Relaxed crystal structures

BiFeO4 (P2/c), relaxed in r2SCAN+U:
{"group": "P2/c", "cell": {"a": 4.753, "b": 5.725, "c": 5.214, "beta": 89.31}, "sites": [["Fe", "2f", 0.5, 0.6599, 0.25], ["Bi", "2e", 0, 0.1825, 0.25], ["O", "4g", 0.2371, 0.8897, 0.4124], ["O", "4g", 0.2787, 0.4021, 0.4329]]}

BiFeO4 (P2/c), relaxed in r2SCAN+U:
{"group": "P2/c", "cell": {"a": 5.16, "b": 5.718, "c": 5.771, "beta": 85.39}, "sites": [["Fe", "2f", 0.5, 0.7657, 0.25], ["Bi", "2e", 0, 0.1944, 0.25], ["O", "4g", 0.2294, 0.9338, 0.409], ["O", "4g", 0.3713, 0.4493, 0.5333]]}

La4MgFe2O12 (R-3), relaxed in r2SCAN+U:
{"group": "R-3", "cell": {"a": 5.424, "c": 26.171}, "sites": [["Mg", "3a", 0, 0, 0], ["Fe", "6c", 0, 0, 0.4204], ["La", "6c", 0, 0, 0.2892], ["La", "6c", 0, 0, 0.1294], ["O", "18f", 0.2168, 0.3468, 0.044], ["O", "18f", 0.4546, 0.9998, 0.1218]]}

Fe3Sb2O10 (P42/mnm), relaxed in r2SCAN+U:
{"group": "P4_2/mnm", "cell": {"a": 4.612, "c": 15.337}, "sites": [["Fe", "2a", 0, 0, 0], ["Sb", "4e", 0, 0, 0.1978], ["Fe", "4e", 0, 0, 0.406], ["O", "4f", 0.3033, 0.3033, 0], ["O", "8j", 0.3062, 0.3062, 0.2015], ["O", "8j", 0.3051, 0.3051, 0.3988]]}

BiFeO4 (Pnc2), relaxed in r2SCAN+U:
{"group": "Pnc2", "cell": {"a": 5.134, "b": 4.798, "c": 5.807}, "sites": [["Fe", "2a", 0, 0, 0.172], ["Bi", "2b", 0.5, 0, 0.8266], ["O", "4c", 0.1677, 0.2648, 0.3907], ["O", "4c", 0.3154, 0.7245, 0.6039]]}

BiFeO4 (Pmc21), relaxed in r2SCAN+U:
{"group": "Pmc2_1", "cell": {"a": 3.233, "b": 4.927, "c": 9.932}, "sites": [["Fe", "2a", 0, 0.803, 0.138], ["Bi", "2b", 0.5, 0.687, 0.8668], ["O", "2b", 0.5, 0.6209, 0.228], ["O", "2a", 0, 0.8932, 0.7678], ["O", "2b", 0.5, 0.9467, 0.0346], ["O", "2a", 0, 0.5226, 0.9788]]}

BiFeO4 (Cmmm), relaxed in r2SCAN+U:
{"group": "Cmmm", "cell": {"a": 6.603, "b": 6.774, "c": 3.243}, "sites": [["Bi", "2a", 0, 0, 0], ["Fe", "2c", 0.5, 0, 0.5], ["O", "4g", 0.3142, 0, 0], ["O", "4j", 0, 0.203, 0.5]]}
